Relaxed structures from a DFT study of these cases:
- an O vacancy with added H near the interface of orthorhombic Hf0.5Zr0.5O2(100) on amorphous SiO2
- an O vacancy near the interface of orthorhombic Hf0.5Zr0.5O2(100) on amorphous SiO2

They can include metastable forms and reference structures, such as a clean host or a free molecule. Learned potentials proposed many of the starting structures, and made any amorphous part.

A periodic cell (HHf25O173Si37Zr25, charge -1), relaxed in r2SCAN:
261
Lattice="11.3069 0 0 0.0483 11.343 0 0 0 25.8547" pbc="T T T"
O 9.681 7.988 -0.001
O 11.182 10.27 0.035
O 6.728 1.06 0.132
O 9.303 1.859 0.243
O 2.87 6.007 0.16
O 4.934 7.655 0.239
O 0.34 6.782 0.308
O 7.256 8.845 0.256
O 4.888 4.128 0.378
O 2.441 10.924 0.378
Zr 9.102 4.116 0.934
Zr 2.413 1.846 0.961
Hf 1.088 4.975 0.951
Hf 3.55 9.309 1.082
Zr 11.286 8.605 1.196
Hf 5.908 2.779 1.337
Zr 4.638 5.835 1.303
Zr 6.829 10.703 1.279
Hf 10.455 0.614 1.438
Hf 8.224 7.401 1.402
O 8.793 10.741 1.734
O 4.249 1.602 1.769
O 10.905 3.681 1.813
O 6.59 6.203 1.845
O 1.853 8.446 1.877
O 7.678 3.324 2.405
O 2.016 3.421 2.424
O 5.312 10.09 2.407
O 0.929 1.096 2.464
O 8.888 5.614 2.576
O 9.903 7.932 2.562
O 6.479 1.029 2.726
O 3.188 5.594 2.659
O 4.147 7.927 2.672
O 11.029 10.242 2.689
O 0.686 6.128 2.928
O 5.276 4.046 2.976
O 7.477 8.678 2.964
O 3.002 10.73 3.026
O 9.773 1.626 3.096
Zr 4.595 0.52 3.628
Zr 0.25 2.863 3.621
Zr 2.411 7.339 3.636
Zr 7.052 5.129 3.65
Zr 9.263 9.704 3.738
Hf 7.939 1.82 4.019
Hf 3.418 4.091 4.019
Hf 10.296 6.31 4.024
Hf 5.644 8.601 3.976
Hf 1.248 10.894 3.995
O 3.475 2 4.438
O 10.313 4.246 4.502
O 5.81 6.538 4.455
O 1.235 8.806 4.498
O 8.077 11.108 4.516
O 0.492 1.298 5.042
O 7.282 3.566 5.045
O 5.05 10.349 5.034
O 2.744 5.827 5.124
O 9.563 8.105 5.067
O 1.66 3.577 5.209
O 8.46 5.842 5.224
O 6.166 1.305 5.308
O 3.939 8.094 5.277
O 10.708 10.394 5.282
O 9.153 2.021 5.749
O 4.675 4.266 5.699
O 0.174 6.535 5.715
O 6.957 8.82 5.675
O 2.455 11.093 5.722
Zr 2.284 1.827 6.295
Zr 9.099 4.095 6.309
Zr 4.559 6.362 6.3
Zr 0.069 8.651 6.301
Zr 6.834 10.903 6.305
Hf 10.353 0.645 6.639
Hf 8.125 7.448 6.615
Hf 3.624 9.694 6.641
Hf 5.847 2.887 6.651
Hf 1.357 5.152 6.669
O 4.127 1.744 7.147
O 6.422 6.26 7.103
O 1.919 8.539 7.131
O 10.935 3.996 7.16
O 8.674 10.829 7.169
O 0.814 1.16 7.638
O 7.611 3.449 7.709
O 3.136 5.678 7.698
O 9.896 7.971 7.665
O 5.384 10.239 7.656
O 6.496 1.169 7.945
O 1.994 3.413 7.885
O 8.777 5.709 7.858
O 4.258 7.993 7.893
O 11.049 10.246 7.858
O 7.504 8.572 8.342
O 9.734 1.754 8.405
O 5.234 3.981 8.396
O 0.745 6.272 8.357
O 3.025 10.826 8.389
Zr 6.929 5.254 8.915
Zr 2.491 7.451 8.924
Zr 9.233 9.76 8.915
Zr 4.694 0.683 8.972
Zr 0.182 2.885 8.957
Hf 10.218 6.426 9.231
Hf 7.894 1.94 9.328
Hf 3.427 4.051 9.338
Hf 5.687 8.717 9.304
Hf 1.2 10.891 9.255
O 5.675 6.623 9.7
O 1.207 8.796 9.679
O 10.272 4.356 9.842
O 3.484 2.028 9.907
O 8.213 11.275 9.953
O 0.581 1.275 10.205
O 5.115 10.476 10.242
O 2.743 5.84 10.276
O 9.595 8.163 10.258
O 7.255 3.743 10.4
O 8.387 6.005 10.423
O 10.688 10.406 10.402
O 1.529 3.605 10.5
O 6.134 1.484 10.6
O 3.873 8.23 10.609
O 6.963 8.928 10.97
O 9.079 2.229 11.065
O 4.631 4.308 11.075
O 0.035 6.528 11.053
O 2.229 10.88 11.19
Zr 8.986 4.293 11.481
Zr 4.46 6.439 11.498
Zr 0.121 8.693 11.473
Hf 9.808 0.427 11.738
Zr 2.141 1.698 11.658
Zr 6.649 10.974 11.658
Hf 1.317 5.174 11.846
Hf 8.227 7.595 11.876
Hf 5.916 3.079 12.129
O 6.402 6.364 12.198
O 1.781 8.33 12.383
Hf 3.299 9.588 12.378
O 8.354 10.955 12.607
O 10.839 3.91 12.651
O 2.922 5.992 12.834
O 2.26 3.431 12.949
O 9.882 8.279 12.908
O 3.475 0.972 13.034
O 8.837 5.824 13.014
O 10.967 10.46 13
O 6.087 1.27 13.113
Si 11.146 2.152 13.135
O 5.167 10.386 13.133
O 7.513 3.821 13.221
O 4.642 7.729 13.269
H 10.965 4.49 13.463
Si 6.127 7.218 13.628
O 7.314 8.265 13.59
O 4.738 3.513 13.676
Si 4.815 0.516 13.82
O 0.72 5.76 13.796
Si 10.315 9.391 14.042
Si 7.866 5.151 14.162
Si 3.234 3.56 14.262
Si 2.191 6.126 14.346
O 2.713 9.875 14.288
O 0.173 2.532 14.697
O 6.548 6.002 14.665
O 0.26 8.804 14.866
O 2.92 4.91 15.114
O 9.171 9.665 15.158
O 2.401 7.428 15.253
Si 1.83 8.949 15.254
O 4.826 0.702 15.445
O 2.948 2.409 15.388
O 8.769 4.957 15.493
O 0.365 0.251 16.016
Si 11.221 1.8 16.087
Si 4.135 1.899 16.339
O 9.626 1.783 16.424
O 9.501 7.363 16.432
O 5.127 3.18 16.574
Si 9.185 8.952 16.623
Si 9.453 5.775 16.731
O 1.734 9.52 16.798
O 10.874 5.056 17.047
O 0.671 2.676 17.228
Si 0.497 10.488 17.204
O 7.565 3.047 17.385
O 7.749 9.13 17.406
O 10.396 9.678 17.444
O 3.657 1.472 17.848
Si 8.848 2.179 17.776
Si 6.103 3.553 17.799
Si 11.2 3.82 18.064
O 8.688 5.569 18.128
O 6.155 5.128 18.214
O 0.685 0.04 18.542
O 8.372 0.849 18.553
O 9.865 3.088 18.664
Si 7.078 8.91 18.886
Si 7.399 5.81 19.038
O 5.611 2.689 19.079
O 5.464 9.021 19.176
Si 4.247 1.851 19.326
O 0.772 4.325 19.302
O 7.363 7.388 19.316
O 1.322 6.896 19.685
O 7.762 9.998 19.87
Si 8.494 0.064 19.954
O 0.619 9.372 20.041
Si 0.307 10.939 20.033
O 4.625 0.495 20.1
O 10.064 11.138 20.333
O 3.329 2.682 20.396
Si 1.212 5.428 20.363
O 7.539 5.088 20.474
O 3.115 8.717 20.455
Si 1.579 8.226 20.576
Si 4.721 8.782 20.617
O 2.672 5.117 20.952
O 1.042 0.44 21.144
O 7.922 1.003 21.12
O 5.125 4.383 21.204
Si 3.615 3.919 21.439
O 5.229 7.436 21.364
O 0.208 5.51 21.642
Si 4.688 0.156 21.688
Si 6.619 4.642 21.723
O 5.123 9.941 21.682
O 1.061 7.938 22.089
O 7.243 3.286 22.312
O 3.287 0.379 22.406
Si 7.238 1.684 22.384
O 5.741 1.089 22.482
Si 1.72 0.65 22.579
Si 0.459 6.608 22.82
O 6.519 5.781 22.872
Si 5.476 7.024 22.915
O 3.422 3.67 23.036
O 1.434 2.139 23.148
O 8.078 1.359 23.739
O 4.092 6.679 23.658
O 10.404 6.758 23.671
O 1.224 10.928 23.681
O 1.622 6.205 23.85
O 6.167 8.232 23.762
Si 2.54 2.858 24.138
Si 2.824 6.948 24.669
O 3.328 1.737 24.975
Si 7.926 1.886 25.245
O 2.657 8.478 25.159
Si 10.19 6.443 25.267
Si 5.869 8.684 25.268
Si 1.134 11.103 25.27
O 1.88 3.592 25.48
O 10.685 4.797 25.515
O 7.444 3.393 25.602
O 5.196 10.11 25.641
O 0.59 1.231 25.785
O 8.638 5.899 25.81

A periodic cell (HHf25O173Si37Zr25, charge -1), relaxed in r2SCAN:
261
Lattice="11.3069 0 0 0.0483 11.343 0 0 0 25.8547" pbc="T T T"
O 11.182 10.257 0.033
O 6.724 1.048 0.132
O 2.862 6 0.147
O 9.301 1.849 0.246
O 4.929 7.649 0.234
O 0.338 6.775 0.294
O 7.253 8.838 0.251
O 4.883 4.118 0.368
O 2.439 10.918 0.377
Zr 9.099 4.105 0.928
Zr 2.406 1.836 0.958
Hf 1.084 4.97 0.953
Hf 3.546 9.302 1.08
Zr 11.28 8.592 1.193
Hf 5.9 2.768 1.33
Zr 4.631 5.826 1.292
Zr 6.825 10.691 1.28
Hf 10.451 0.601 1.437
Hf 8.216 7.39 1.393
O 8.789 10.731 1.73
O 4.242 1.593 1.767
O 10.902 3.67 1.808
O 6.583 6.192 1.837
O 1.849 8.437 1.868
O 7.671 3.311 2.397
O 2.01 3.404 2.421
O 5.302 10.079 2.404
O 0.924 1.081 2.463
O 3.173 5.579 2.64
O 8.882 5.601 2.564
O 9.893 7.92 2.553
O 6.472 1.015 2.723
O 4.142 7.912 2.664
O 11.021 10.229 2.693
O 0.676 6.119 2.912
O 5.268 4.037 2.966
O 7.47 8.673 2.955
O 2.995 10.717 3.029
O 9.768 1.614 3.092
Zr 4.588 0.509 3.628
Zr 0.243 2.846 3.618
Zr 7.048 5.114 3.64
Zr 2.405 7.329 3.628
Zr 9.257 9.69 3.737
Hf 7.933 1.806 4.014
Hf 3.411 4.078 4.007
Hf 10.287 6.298 4.013
Hf 5.635 8.595 3.97
Hf 1.242 10.879 3.999
O 3.471 1.988 4.437
O 5.807 6.529 4.444
O 10.305 4.233 4.489
O 1.226 8.791 4.488
O 8.074 11.095 4.516
O 0.484 1.284 5.047
O 7.276 3.551 5.033
O 5.043 10.341 5.035
O 2.741 5.813 5.107
O 9.554 8.089 5.051
O 1.655 3.563 5.198
O 8.455 5.827 5.209
O 6.163 1.292 5.305
O 3.932 8.086 5.266
O 10.711 10.373 5.302
O 9.15 2.002 5.741
O 4.669 4.253 5.688
O 0.174 6.524 5.696
O 6.947 8.812 5.664
O 2.448 11.08 5.724
Zr 2.276 1.814 6.296
Zr 9.092 4.074 6.293
Zr 4.566 6.35 6.281
Zr 0.066 8.627 6.302
Zr 6.834 10.893 6.307
Hf 5.829 2.873 6.647
Hf 1.358 5.138 6.649
Hf 8.112 7.436 6.598
Hf 3.618 9.685 6.638
Hf 10.345 0.629 6.655
O 4.117 1.723 7.146
O 10.935 3.994 7.136
O 6.413 6.245 7.093
O 1.919 8.525 7.114
O 8.672 10.808 7.169
O 9.888 7.946 7.633
O 0.82 1.138 7.654
O 7.597 3.438 7.693
O 3.141 5.662 7.679
O 5.378 10.228 7.664
O 8.75 5.692 7.831
O 6.484 1.154 7.94
O 1.989 3.406 7.873
O 4.27 7.979 7.873
O 11.026 10.238 7.918
O 0.75 6.267 8.332
O 7.504 8.567 8.322
O 9.729 1.76 8.377
O 5.225 3.96 8.396
O 3.016 10.802 8.404
Zr 0.177 2.885 8.949
Zr 6.921 5.235 8.927
Zr 2.523 7.411 8.894
Zr 9.214 9.743 8.945
Zr 4.69 0.663 8.982
Hf 10.198 6.37 9.164
Hf 7.882 1.961 9.298
Hf 3.409 4.043 9.344
Hf 5.689 8.719 9.294
Hf 1.192 10.88 9.285
O 5.68 6.626 9.685
O 1.255 8.779 9.656
O 10.237 4.335 9.753
O 3.467 2.001 9.902
O 8.249 11.29 9.923
O 0.498 1.256 10.23
O 9.614 8.107 10.204
O 2.747 5.832 10.267
O 5.134 10.47 10.27
O 7.261 3.743 10.398
O 8.402 5.988 10.426
O 1.55 3.58 10.492
O 10.736 10.318 10.542
O 6.149 1.478 10.597
O 3.882 8.232 10.591
O 7.03 8.959 10.915
O 9.065 2.237 11.006
O 0.029 6.466 11.018
O 4.64 4.301 11.065
O 2.259 10.915 11.197
Zr 0.18 8.505 11.382
Zr 9.062 4.292 11.518
Zr 4.447 6.429 11.485
Hf 9.901 0.555 11.682
Zr 2.138 1.718 11.653
Zr 6.726 10.992 11.659
Hf 8.246 7.606 11.833
Hf 1.258 5.119 11.956
Hf 5.943 3.099 12.118
O 6.404 6.425 12.167
Hf 3.352 9.601 12.346
O 10.893 3.902 12.422
O 1.811 8.349 12.384
O 8.465 10.995 12.549
O 2.975 5.956 12.846
O 9.905 8.492 12.822
O 3.516 1.026 13.011
O 2.237 3.414 12.983
O 8.857 5.915 13.029
O 6.147 1.293 13.116
Si 11.054 2.348 13.118
O 5.189 10.423 13.127
O 7.519 3.9 13.207
O 4.644 7.795 13.233
O 10.969 10.713 13.35
O 7.325 8.339 13.526
Si 6.136 7.291 13.586
O 4.742 3.52 13.668
Si 4.851 0.559 13.8
O 0.768 5.873 13.81
H 0.415 11.085 13.837
Si 10.288 9.381 14.115
Si 7.878 5.225 14.156
O 2.651 9.942 14.24
Si 3.246 3.575 14.273
Si 2.247 6.162 14.348
O 6.557 6.092 14.64
O 0.133 2.597 14.695
O 0.27 8.783 14.857
O 2.937 4.926 15.13
O 2.489 7.477 15.244
Si 1.854 8.964 15.237
O 9.133 9.611 15.205
O 4.846 0.728 15.429
O 2.956 2.422 15.399
O 8.731 5.002 15.515
O 0.376 0.279 15.98
Si 11.211 1.836 16.068
Si 4.151 1.91 16.339
O 9.624 1.767 16.433
O 9.541 7.362 16.503
O 5.137 3.193 16.585
Si 9.193 8.937 16.688
Si 9.454 5.766 16.758
O 1.743 9.554 16.771
O 10.866 5.032 17.061
O 0.674 2.669 17.228
Si 0.512 10.524 17.19
O 7.575 3.048 17.401
O 10.415 9.711 17.441
O 7.762 9.12 17.463
O 3.675 1.467 17.845
Si 8.848 2.164 17.788
Si 6.114 3.556 17.814
Si 11.202 3.801 18.077
O 6.165 5.128 18.24
O 8.697 5.561 18.162
O 0.696 0.073 18.526
O 8.361 0.831 18.555
O 9.874 3.059 18.68
Si 7.079 8.898 18.936
O 5.621 2.682 19.087
Si 7.409 5.801 19.072
O 5.463 9.001 19.194
Si 4.256 1.844 19.327
O 0.779 4.303 19.311
O 7.376 7.378 19.365
O 1.31 6.881 19.676
O 7.75 9.999 19.913
Si 8.497 0.059 19.963
O 0.644 9.378 19.987
Si 0.318 10.942 20.013
O 4.629 0.485 20.1
O 10.072 11.119 20.31
O 3.334 2.676 20.393
Si 1.213 5.416 20.364
O 7.547 5.068 20.501
O 3.108 8.686 20.463
Si 1.565 8.216 20.559
Si 4.711 8.76 20.631
O 2.678 5.114 20.948
O 1.043 0.429 21.141
O 7.952 1.016 21.126
O 5.128 4.372 21.216
Si 3.615 3.913 21.439
O 5.232 7.417 21.37
O 0.207 5.5 21.638
Si 4.686 0.144 21.688
Si 6.619 4.627 21.746
O 5.101 9.925 21.691
O 1.01 7.949 22.063
O 7.236 3.272 22.34
O 3.287 0.386 22.403
Si 7.246 1.669 22.393
O 5.754 1.062 22.478
Si 1.718 0.644 22.578
Si 0.441 6.611 22.808
O 6.518 5.769 22.891
Si 5.476 7.011 22.923
O 3.412 3.664 23.034
O 1.425 2.132 23.145
O 8.084 1.335 23.746
O 4.089 6.67 23.659
O 10.389 6.746 23.663
O 1.225 10.919 23.678
O 1.617 6.225 23.828
O 6.165 8.227 23.76
Si 2.531 2.851 24.137
Si 2.818 6.949 24.663
O 3.321 1.729 24.97
Si 7.924 1.871 25.248
O 2.656 8.478 25.152
Si 10.183 6.433 25.261
Si 5.864 8.679 25.266
Si 1.132 11.092 25.268
O 1.873 3.584 25.479
O 10.681 4.789 25.512
O 7.441 3.38 25.595
O 5.192 10.105 25.64
O 0.585 1.219 25.781
O 8.632 5.888 25.801
O 9.675 7.978 25.847

A periodic cell (HHf25O173Si37Zr25, charge -1), relaxed in r2SCAN:
261
Lattice="11.3069 0 0 0.0483 11.343 0 0 0 25.8547" pbc="T T T"
O 11.17 10.269 0.033
O 6.716 1.06 0.131
O 2.86 6.008 0.145
O 9.29 1.858 0.246
O 4.925 7.657 0.241
O 0.334 6.782 0.297
O 7.247 8.848 0.261
O 4.877 4.128 0.38
O 2.427 10.924 0.379
Zr 9.092 4.114 0.933
Zr 2.398 1.844 0.965
Hf 1.08 4.978 0.954
Hf 3.537 9.309 1.082
Zr 11.273 8.602 1.192
Hf 5.895 2.776 1.337
Zr 4.623 5.837 1.3
Zr 6.814 10.705 1.282
Hf 10.441 0.612 1.44
Hf 8.211 7.397 1.398
O 8.778 10.741 1.736
O 4.235 1.602 1.774
O 10.895 3.679 1.813
O 6.577 6.2 1.844
O 1.841 8.442 1.872
O 7.662 3.323 2.406
O 2.002 3.414 2.431
O 5.296 10.088 2.409
O 0.912 1.093 2.468
O 3.165 5.588 2.647
O 8.875 5.61 2.573
O 9.887 7.931 2.556
O 6.462 1.029 2.728
O 4.133 7.922 2.673
O 11.015 10.239 2.688
O 0.668 6.128 2.923
O 5.26 4.043 2.981
O 7.462 8.671 2.966
O 2.985 10.728 3.028
O 9.756 1.625 3.1
Zr 4.577 0.518 3.631
Zr 0.234 2.86 3.623
Zr 2.396 7.335 3.633
Zr 7.037 5.125 3.651
Zr 9.245 9.704 3.736
Hf 7.921 1.82 4.024
Hf 3.404 4.088 4.018
Hf 10.277 6.309 4.02
Hf 5.629 8.598 3.978
Hf 1.231 10.891 3.997
O 3.459 1.995 4.444
O 10.297 4.245 4.502
O 5.794 6.533 4.458
O 1.218 8.802 4.494
O 8.055 11.107 4.515
O 0.475 1.296 5.048
O 5.032 10.348 5.036
O 7.266 3.566 5.052
O 2.728 5.822 5.115
O 9.544 8.101 5.06
O 1.647 3.571 5.212
O 8.444 5.84 5.219
O 6.147 1.31 5.317
O 3.924 8.09 5.282
O 10.69 10.394 5.28
O 4.654 4.259 5.712
O 0.157 6.531 5.712
O 6.936 8.818 5.676
O 2.439 11.087 5.727
O 9.133 2.018 5.755
Zr 2.268 1.82 6.298
Zr 9.085 4.092 6.311
Zr 4.544 6.355 6.305
Zr 0.05 8.646 6.295
Zr 6.812 10.903 6.306
Hf 10.334 0.646 6.644
Hf 8.099 7.44 6.61
Hf 3.606 9.685 6.645
Hf 5.825 2.888 6.671
Hf 1.335 5.146 6.662
O 10.928 3.973 7.147
O 6.401 6.249 7.11
O 1.898 8.538 7.129
O 4.107 1.742 7.16
O 8.652 10.826 7.162
O 0.801 1.15 7.646
O 7.595 3.447 7.722
O 3.112 5.67 7.688
O 9.872 7.967 7.655
O 5.367 10.231 7.662
O 8.758 5.709 7.843
O 11.023 10.237 7.846
O 1.98 3.407 7.895
O 4.236 7.984 7.905
O 6.476 1.166 7.951
O 7.479 8.554 8.344
O 9.722 1.738 8.421
O 5.214 3.97 8.445
O 0.725 6.261 8.356
O 3.009 10.821 8.395
Zr 6.929 5.242 8.936
Zr 2.47 7.427 8.93
Zr 9.199 9.756 8.913
Zr 4.685 0.672 8.979
Zr 0.172 2.895 8.979
Hf 10.186 6.431 9.212
Hf 1.168 10.87 9.218
Hf 7.878 1.94 9.335
Hf 3.373 4.049 9.346
Hf 5.667 8.701 9.314
O 5.65 6.592 9.715
O 1.179 8.783 9.665
O 10.24 4.357 9.771
O 3.475 2.016 9.926
O 8.173 11.254 9.938
O 0.562 1.248 10.215
O 5.101 10.468 10.249
O 2.749 5.836 10.27
O 9.578 8.171 10.254
O 7.231 3.749 10.431
O 8.397 5.994 10.427
O 10.661 10.415 10.387
O 1.54 3.608 10.517
O 6.129 1.47 10.614
O 3.864 8.23 10.629
O 6.95 8.912 10.973
O 9.014 2.2 11.08
O 11.299 6.549 11.053
O 4.521 4.214 11.223
O 2.188 10.822 11.182
Zr 9.061 4.276 11.523
Zr 4.43 6.442 11.515
Zr 0.111 8.723 11.467
Zr 2.154 1.572 11.603
Hf 9.829 0.44 11.744
Zr 6.664 10.95 11.654
Hf 1.141 5.194 11.922
Hf 8.229 7.574 11.873
Hf 6.006 3.055 12.145
O 6.381 6.334 12.198
H 3.363 3.818 12.252
O 10.881 3.854 12.402
O 1.762 8.331 12.39
Hf 3.298 9.569 12.392
O 8.365 10.984 12.613
O 2.889 6.001 12.818
O 2.616 3.488 12.874
O 9.88 8.286 12.899
O 3.481 0.915 13.027
Si 11.235 2.279 13.034
O 8.838 5.842 13.018
O 10.973 10.458 12.993
O 6.09 1.251 13.125
O 5.186 10.353 13.14
O 7.597 3.795 13.247
O 4.638 7.703 13.292
Si 6.131 7.187 13.63
O 7.306 8.248 13.579
Si 4.824 0.477 13.823
O 4.92 3.538 13.789
O 0.749 5.743 13.858
Si 10.314 9.391 14.038
Si 7.91 5.146 14.18
Si 2.217 6.153 14.349
O 2.712 9.878 14.293
Si 3.434 3.619 14.37
O 0.194 2.592 14.632
O 6.572 5.982 14.669
O 0.256 8.813 14.87
O 3.018 4.972 15.13
O 9.162 9.67 15.142
O 2.409 7.451 15.273
Si 1.823 8.964 15.268
O 3.007 2.439 15.393
O 4.822 0.668 15.451
O 8.793 4.974 15.522
O 0.381 0.302 15.988
Si 11.242 1.859 16.018
O 9.65 1.834 16.385
Si 4.164 1.865 16.363
O 9.508 7.39 16.457
O 5.16 3.142 16.602
Si 9.181 8.979 16.619
Si 9.479 5.8 16.747
O 1.719 9.564 16.799
O 10.909 5.11 17.074
O 0.703 2.724 17.166
Si 0.484 10.547 17.185
O 7.593 3.034 17.422
O 7.742 9.155 17.399
O 10.383 9.736 17.422
Si 8.902 2.186 17.767
Si 6.132 3.533 17.83
O 3.661 1.456 17.863
Si 11.245 3.843 18.045
O 8.705 5.573 18.141
O 6.171 5.11 18.233
O 0.652 0.097 18.531
O 8.463 0.841 18.544
O 9.92 3.097 18.648
Si 7.081 8.923 18.881
Si 7.413 5.816 19.044
O 5.623 2.664 19.101
O 5.469 9.028 19.184
Si 4.25 1.841 19.344
O 0.827 4.316 19.291
O 7.368 7.398 19.3
O 1.344 6.894 19.676
O 7.768 10.013 19.861
Si 8.528 0.064 19.954
O 0.671 9.389 19.977
Si 0.323 10.948 20.022
O 4.606 0.478 20.111
O 3.338 2.684 20.408
Si 1.234 5.428 20.358
O 10.083 11.102 20.374
O 7.549 5.11 20.488
O 3.131 8.703 20.481
Si 1.587 8.23 20.561
Si 4.736 8.778 20.629
O 2.689 5.124 20.968
O 1.072 0.434 21.137
O 7.944 1.018 21.103
O 5.138 4.379 21.213
O 5.256 7.431 21.367
Si 3.627 3.922 21.451
O 0.213 5.513 21.624
Si 4.694 0.148 21.7
Si 6.632 4.646 21.733
O 5.137 9.936 21.696
O 1.015 7.96 22.06
O 7.262 3.289 22.311
O 3.3 0.372 22.432
Si 7.254 1.686 22.374
O 5.756 1.092 22.467
Si 1.73 0.647 22.581
Si 0.445 6.62 22.8
O 6.523 5.776 22.89
Si 5.483 7.022 22.921
O 3.43 3.671 23.048
O 1.443 2.138 23.145
O 8.078 1.355 23.738
O 4.093 6.685 23.654
O 10.393 6.748 23.661
O 1.216 10.93 23.681
O 1.619 6.232 23.825
O 6.17 8.232 23.769
Si 2.541 2.858 24.144
Si 2.819 6.956 24.659
O 3.325 1.738 24.984
Si 7.915 1.883 25.243
O 2.654 8.484 25.154
Si 10.182 6.44 25.26
Si 5.861 8.686 25.272
Si 1.121 11.103 25.27
O 1.872 3.591 25.483
O 10.677 4.795 25.516
O 7.433 3.391 25.6
O 5.186 10.112 25.643
O 0.577 1.231 25.786
O 8.629 5.896 25.806
O 9.67 7.983 25.847
